Relaxed structures: TiN(001) on In2O3(01−12) (corundum structure)

The metal film is strained to fit the substrate, and the learned potential PET-MAD placed it. DFT then relaxed the substrate's upper half and the film's two nearest planes, with the rest of the film rigid.

The substrate's slab alone (48 In and 72 O atoms), relaxed in r2SCAN+rVV10:
120
Lattice="0 5.7782 0 -21.9891 0 0 0 0 29.8429" pbc="T T F"
O -21.171 1.825 5.5
O -15.674 1.825 5.5
O -10.177 1.825 5.5
O -4.679 1.825 5.5
O -20.062 4.714 5.5
O -14.564 4.714 5.5
O -9.067 4.714 5.5
O -3.57 4.714 5.5
In -19.364 0.891 5.866
In -13.867 0.891 5.866
In -8.369 0.891 5.866
In -2.872 0.891 5.866
In -21.869 3.78 5.866
In -16.372 3.78 5.866
In -10.874 3.78 5.866
In -5.377 3.78 5.866
O -18.128 2.499 6.536
O -12.63 2.499 6.536
O -7.133 2.499 6.536
O -1.636 2.499 6.536
O -17.608 5.388 6.536
O -12.11 5.388 6.536
O -6.613 5.388 6.536
O -1.116 5.388 6.536
In -16.51 1.202 7.461
In -11.013 1.202 7.461
In -5.516 1.202 7.461
In -0.019 1.202 7.461
In -19.225 4.092 7.462
In -13.727 4.092 7.462
In -8.23 4.092 7.462
In -2.733 4.092 7.462
O -20.065 0.398 7.881
O -14.567 0.398 7.881
O -9.07 0.398 7.881
O -3.573 0.398 7.881
O -21.168 3.287 7.88
O -15.671 3.287 7.88
O -10.173 3.287 7.88
O -4.676 3.287 7.88
O -17.316 1.434 9.427
O -11.818 1.434 9.427
O -6.321 1.434 9.427
O -0.824 1.434 9.427
O -18.418 4.324 9.427
O -12.921 4.324 9.427
O -7.424 4.324 9.427
O -1.926 4.324 9.427
In -19.242 0.615 9.801
In -13.745 0.615 9.801
In -8.248 0.615 9.801
In -2.75 0.615 9.801
In -16.492 3.504 9.801
In -10.995 3.504 9.801
In -5.497 3.504 9.801
In 0 3.504 9.801
O -20.36 2.204 10.639
O -14.863 2.204 10.639
O -9.366 2.204 10.639
O -3.869 2.204 10.639
O -20.869 5.093 10.639
O -15.372 5.093 10.639
O -9.875 5.093 10.639
O -4.377 5.093 10.639
In -16.493 0.904 11.472
In -10.995 0.904 11.472
In -5.498 0.904 11.472
In -0.001 0.904 11.472
In -19.241 3.793 11.472
In -13.744 3.793 11.472
In -8.247 3.793 11.472
In -2.75 3.793 11.472
O -18.419 0.084 11.845
O -12.921 0.084 11.845
O -7.424 0.084 11.845
O -1.927 0.084 11.845
O -17.316 2.974 11.845
O -11.818 2.974 11.845
O -6.321 2.974 11.845
O -0.824 2.974 11.845
O -21.169 1.12 13.392
O -15.672 1.12 13.392
O -10.175 1.12 13.392
O -4.678 1.12 13.392
O -20.064 4.009 13.392
O -14.567 4.009 13.392
O -9.07 4.009 13.392
O -3.573 4.009 13.392
In -19.226 0.316 13.81
In -13.729 0.316 13.81
In -8.231 0.316 13.81
In -2.734 0.316 13.81
In -16.511 3.205 13.81
In -11.013 3.205 13.81
In -5.516 3.205 13.81
In -0.019 3.205 13.81
O -18.128 1.908 14.735
O -12.631 1.908 14.735
O -7.134 1.908 14.735
O -1.636 1.908 14.735
O -17.609 4.797 14.736
O -12.111 4.797 14.736
O -6.614 4.797 14.736
O -1.117 4.797 14.736
In -21.87 0.627 15.405
In -16.373 0.627 15.405
In -10.876 0.627 15.405
In -5.378 0.627 15.405
In -19.364 3.516 15.405
In -13.867 3.516 15.405
In -8.37 3.516 15.405
In -2.873 3.516 15.405
O -21.172 2.584 15.771
O -15.675 2.584 15.771
O -10.178 2.584 15.771
O -4.681 2.584 15.771
O -20.062 5.473 15.771
O -14.565 5.473 15.771
O -9.068 5.473 15.771
O -3.57 5.473 15.771

The strained film alone (56 N and 56 Ti atoms), relaxed in r2SCAN+rVV10:
112
Lattice="0 5.7782 0 -21.9891 0 0 0 0 29.8429" pbc="T T F"
N -21.329 2.099 17.998
N -18.188 2.099 17.998
N -15.047 2.099 17.998
N -11.906 2.099 17.998
N -8.764 2.099 17.998
N -5.623 2.099 17.998
N -2.482 2.099 17.998
N -21.329 4.988 17.998
N -18.188 4.988 17.998
N -15.047 4.988 17.998
N -11.906 4.988 17.998
N -8.764 4.988 17.998
N -5.623 4.988 17.998
N -2.482 4.988 17.998
Ti -19.759 0.654 18.147
Ti -16.618 0.654 18.147
Ti -13.476 0.654 18.147
Ti -10.335 0.654 18.147
Ti -7.194 0.654 18.147
Ti -4.052 0.654 18.147
Ti -0.911 0.654 18.147
Ti -19.759 3.543 18.147
Ti -16.618 3.543 18.147
Ti -13.476 3.543 18.147
Ti -10.335 3.543 18.147
Ti -7.194 3.543 18.147
Ti -4.052 3.543 18.147
Ti -0.911 3.543 18.147
N -19.759 0.654 20.125
N -16.617 0.654 20.125
N -13.476 0.654 20.125
N -10.335 0.654 20.125
N -7.193 0.654 20.125
N -4.052 0.654 20.125
N -0.911 0.654 20.125
Ti -21.329 2.099 20.147
Ti -18.188 2.099 20.148
Ti -15.047 2.099 20.147
Ti -11.905 2.099 20.147
Ti -8.764 2.099 20.148
Ti -5.623 2.099 20.148
Ti -2.482 2.099 20.148
N -19.759 3.543 20.125
N -16.617 3.543 20.125
N -13.476 3.543 20.125
N -10.335 3.543 20.125
N -7.193 3.543 20.125
N -4.052 3.543 20.125
N -0.911 3.543 20.125
Ti -21.329 4.988 20.148
Ti -18.188 4.988 20.148
Ti -15.047 4.988 20.147
Ti -11.905 4.988 20.147
Ti -8.764 4.988 20.148
Ti -5.623 4.988 20.148
Ti -2.482 4.988 20.148
Ti -19.759 0.654 22.239
Ti -16.618 0.654 22.239
Ti -13.477 0.654 22.239
Ti -10.336 0.654 22.239
Ti -7.194 0.654 22.239
Ti -4.053 0.654 22.239
Ti -0.912 0.654 22.239
N -21.33 2.099 22.239
N -18.189 2.099 22.239
N -15.048 2.099 22.239
N -11.906 2.099 22.239
N -8.765 2.099 22.239
N -5.624 2.099 22.239
N -2.482 2.099 22.239
Ti -19.759 3.543 22.239
Ti -16.618 3.543 22.239
Ti -13.477 3.543 22.239
Ti -10.336 3.543 22.239
Ti -7.194 3.543 22.239
Ti -4.053 3.543 22.239
Ti -0.912 3.543 22.239
N -21.33 4.988 22.239
N -18.189 4.988 22.239
N -15.048 4.988 22.239
N -11.906 4.988 22.239
N -8.765 4.988 22.239
N -5.624 4.988 22.239
N -2.482 4.988 22.239
N -19.759 0.654 24.352
N -16.618 0.654 24.352
N -13.477 0.654 24.352
N -10.336 0.654 24.352
N -7.194 0.654 24.352
N -4.053 0.654 24.352
N -0.912 0.654 24.352
Ti -21.33 2.099 24.352
Ti -18.189 2.099 24.352
Ti -15.048 2.099 24.352
Ti -11.906 2.099 24.352
Ti -8.765 2.099 24.352
Ti -5.624 2.099 24.352
Ti -2.482 2.099 24.352
N -19.759 3.543 24.352
N -16.618 3.543 24.352
N -13.477 3.543 24.352
N -10.336 3.543 24.352
N -7.194 3.543 24.352
N -4.053 3.543 24.352
N -0.912 3.543 24.352
Ti -21.33 4.988 24.352
Ti -18.189 4.988 24.352
Ti -15.048 4.988 24.352
Ti -11.906 4.988 24.352
Ti -8.765 4.988 24.352
Ti -5.624 4.988 24.352
Ti -2.482 4.988 24.352
